Relaxed crystal structures

BaCu8P4 (I4/m), relaxed in PBE:
{"group": "I4/m", "cell": {"a": 10.226, "c": 3.874}, "sites": [["Ba", "2a", 0, 0, 0], ["Cu", "8h", 0.0133, 0.3653, 0], ["Cu", "8h", 0.2299, 0.6603, 0], ["P", "8h", 0.2332, 0.4244, 0]]}

NaBaPtP (Pnma), relaxed in PBE:
{"group": "Pbnm", "cell": {"a": 9.224, "b": 7.26, "c": 5.77}, "sites": [["Ba", "4c", 0.1729, 0.6375, 0.25], ["Na", "4c", 0.8164, 0.6743, 0.25], ["Pt", "4a", 0, 0, 0], ["P", "4c", 0.9881, 0.2649, 0.25]]}

BaBe2P2 (Pnma), relaxed in PBE:
{"group": "Pnma", "cell": {"a": 9.261, "b": 3.875, "c": 9.951}, "sites": [["Ba", "4c", 0.2447, 0.25, 0.3286], ["Be", "4c", 0.0394, 0.25, 0.6154], ["Be", "4c", 0.0978, 0.25, 0.0481], ["P", "4c", 0.4762, 0.25, 0.6504], ["P", "4c", 0.3603, 0.25, 0.0459]]}
